Relaxed crystal structures

YCu2Al5 (Immm), relaxed in r2SCAN:
{"group": "Immm", "cell": {"a": 3.927, "b": 7.174, "c": 9.477}, "sites": [["Y", "2a", 0, 0, 0], ["Cu", "4j", 0.5, 0, 0.2464], ["Al", "2d", 0.5, 0, 0.5], ["Al", "8l", 0, 0.1878, 0.348]]}

Ni2CuAl5 (R-3m), relaxed in r2SCAN:
{"group": "R-3m", "cell": {"a": 4.006, "c": 24.805}, "sites": [["Cu", "3a", 0, 0, 0], ["Ni", "6c", 0, 0, 0.1962], ["Al", "3b", 0, 0, 0.5], ["Al", "6c", 0, 0, 0.0988], ["Al", "6c", 0, 0, 0.2962]]}

CuGa2Al5 (Cmcm), relaxed in r2SCAN:
{"group": "Cmcm", "cell": {"a": 4.023, "b": 32.258, "c": 4.017}, "sites": [["Cu", "4c", 0, 0.7949, 0.25], ["Al", "4c", 0, 0.25, 0.25], ["Al", "4c", 0, 0.3401, 0.25], ["Al", "4c", 0, 0.1601, 0.25], ["Al", "4c", 0, 0.9038, 0.25], ["Al", "4c", 0, 0.5992, 0.25], ["Ga", "4c", 0, 0.4671, 0.25], ["Ga", "4c", 0, 0.0344, 0.25]]}

ZrAg2Al5 (P4mm), relaxed in r2SCAN:
{"group": "P4mm", "cell": {"a": 4.044, "c": 16.44}, "sites": [["Ag", "1a", 0, 0, 0], ["Ag", "1b", 0.5, 0.5, 0.0037], ["Al", "2c", 0.5, 0, 0.1181], ["Zr", "1a", 0, 0, 0.2506], ["Al", "1b", 0.5, 0.5, 0.2426], ["Al", "2c", 0.5, 0, 0.3732], ["Zr", "1a", 0, 0, 0.4965], ["Al", "1b", 0.5, 0.5, 0.5009], ["Al", "2c", 0.5, 0, 0.6281], ["Al", "1a", 0, 0, 0.7503], ["Al", "1b", 0.5, 0.5, 0.7475], ["Ag", "2c", 0.5, 0, 0.8682]]}

TiAg2Al5 (Pmma), relaxed in r2SCAN:
{"group": "Pmma", "cell": {"a": 3.96, "b": 3.946, "c": 16.381}, "sites": [["Ag", "2e", 0.25, 0, 0.0669], ["Ag", "2f", 0.25, 0.5, 0.9297], ["Al", "2e", 0.25, 0, 0.8102], ["Al", "2f", 0.25, 0.5, 0.1901], ["Ti", "2e", 0.25, 0, 0.3159], ["Al", "2f", 0.25, 0.5, 0.6893], ["Al", "2e", 0.25, 0, 0.5653], ["Al", "2f", 0.25, 0.5, 0.4389]]}

TiAu2Al5 (Pmma), relaxed in r2SCAN:
{"group": "Pmma", "cell": {"a": 3.998, "b": 3.97, "c": 16.204}, "sites": [["Au", "2e", 0.25, 0, 0.071], ["Au", "2f", 0.25, 0.5, 0.9218], ["Al", "2e", 0.25, 0, 0.8109], ["Al", "2f", 0.25, 0.5, 0.1891], ["Ti", "2e", 0.25, 0, 0.3156], ["Al", "2f", 0.25, 0.5, 0.6887], ["Al", "2e", 0.25, 0, 0.5646], ["Al", "2f", 0.25, 0.5, 0.4391]]}

ZrHg2Al5 (Pmma), relaxed in r2SCAN:
{"group": "Pmma", "cell": {"a": 4.03, "b": 3.957, "c": 19.387}, "sites": [["Hg", "2e", 0.25, 0, 0.0565], ["Hg", "2f", 0.25, 0.5, 0.8767], ["Al", "2e", 0.25, 0, 0.7714], ["Al", "2f", 0.25, 0.5, 0.2282], ["Zr", "2e", 0.25, 0, 0.3382], ["Al", "2f", 0.25, 0.5, 0.6645], ["Al", "2e", 0.25, 0, 0.5543], ["Al", "2f", 0.25, 0.5, 0.4492]]}

TaAg2Al5 (Pmma), relaxed in r2SCAN:
{"group": "Pmma", "cell": {"a": 3.929, "b": 3.916, "c": 16.762}, "sites": [["Ag", "2e", 0.25, 0, 0.0643], ["Ag", "2f", 0.25, 0.5, 0.9288], ["Al", "2e", 0.25, 0, 0.8119], ["Al", "2f", 0.25, 0.5, 0.1885], ["Ta", "2e", 0.25, 0, 0.3115], ["Al", "2f", 0.25, 0.5, 0.6903], ["Al", "2e", 0.25, 0, 0.5667], ["Al", "2f", 0.25, 0.5, 0.4392]]}

MoZn2Al5 (P3), relaxed in r2SCAN:
{"group": "P3", "cell": {"a": 4.891, "c": 17.398}, "sites": [["Zn", "1a", 0, 0, 0.0062], ["Zn", "1b", "1/3", "2/3", -0.0043], ["Zn", "1c", "2/3", "1/3", 0], ["Al", "3d", 0.3361, 0.3459, 0.1246], ["Al", "1a", 0, 0, 0.2543], ["Mo", "1b", "1/3", "2/3", 0.2505], ["Al", "1c", "2/3", "1/3", 0.2498], ["Al", "3d", 0.3416, -0.0019, 0.3779], ["Al", "1a", 0, 0, 0.5007], ["Al", "1b", "1/3", "2/3", 0.5073], ["Mo", "1c", "2/3", "1/3", 0.5028], ["Al", "3d", 0.338, 0.332, 0.63], ["Mo", "1a", 0, 0, 0.75], ["Al", "1b", "1/3", "2/3", 0.7565], ["Al", "1c", "2/3", "1/3", 0.7612], ["Zn", "3d", 0.3189, 0.0012, 0.8802]]}

ScAg2Al5 (Pmma), relaxed in r2SCAN:
{"group": "Pmma", "cell": {"a": 4.086, "b": 4.08, "c": 16.11}, "sites": [["Ag", "2e", 0.25, 0, 0.0689], ["Ag", "2f", 0.25, 0.5, 0.9356], ["Al", "2e", 0.25, 0, 0.8172], ["Al", "2f", 0.25, 0.5, 0.1819], ["Sc", "2e", 0.25, 0, 0.3121], ["Al", "2f", 0.25, 0.5, 0.6919], ["Al", "2e", 0.25, 0, 0.5601], ["Al", "2f", 0.25, 0.5, 0.4393]]}

TiAg2Al5 (I4/mmm), relaxed in r2SCAN:
{"group": "I4/mmm", "cell": {"a": 3.926, "c": 16.616}, "sites": [["Ti", "2a", 0, 0, 0], ["Al", "2b", 0, 0, 0.5], ["Al", "8g", 0, 0.5, 0.1221], ["Ag", "4e", 0, 0, 0.2628]]}

TiAg2Al5 (P4/nmm), relaxed in r2SCAN:
{"group": "P4/nmm", "origin": 1, "cell": {"a": 3.956, "c": 16.284}, "sites": [["Al", "2a", 0, 0, 0], ["Ti", "2c", 0, 0.5, 0.1302], ["Al", "2c", 0, 0.5, 0.8759], ["Al", "4f", 0, 0, 0.2504], ["Ag", "2c", 0, 0.5, 0.3785], ["Ag", "2c", 0, 0.5, 0.625], ["Al", "2b", 0, 0, 0.5]]}

TiAg2Al5 (P4/mmm), relaxed in r2SCAN:
{"group": "P4/mmm", "cell": {"a": 3.952, "c": 8.128}, "sites": [["Ti", "1a", 0, 0, 0], ["Ag", "1b", 0, 0, 0.5], ["Ag", "1d", 0.5, 0.5, 0.5], ["Al", "1c", 0.5, 0.5, 0], ["Al", "4i", 0, 0.5, 0.2484]]}
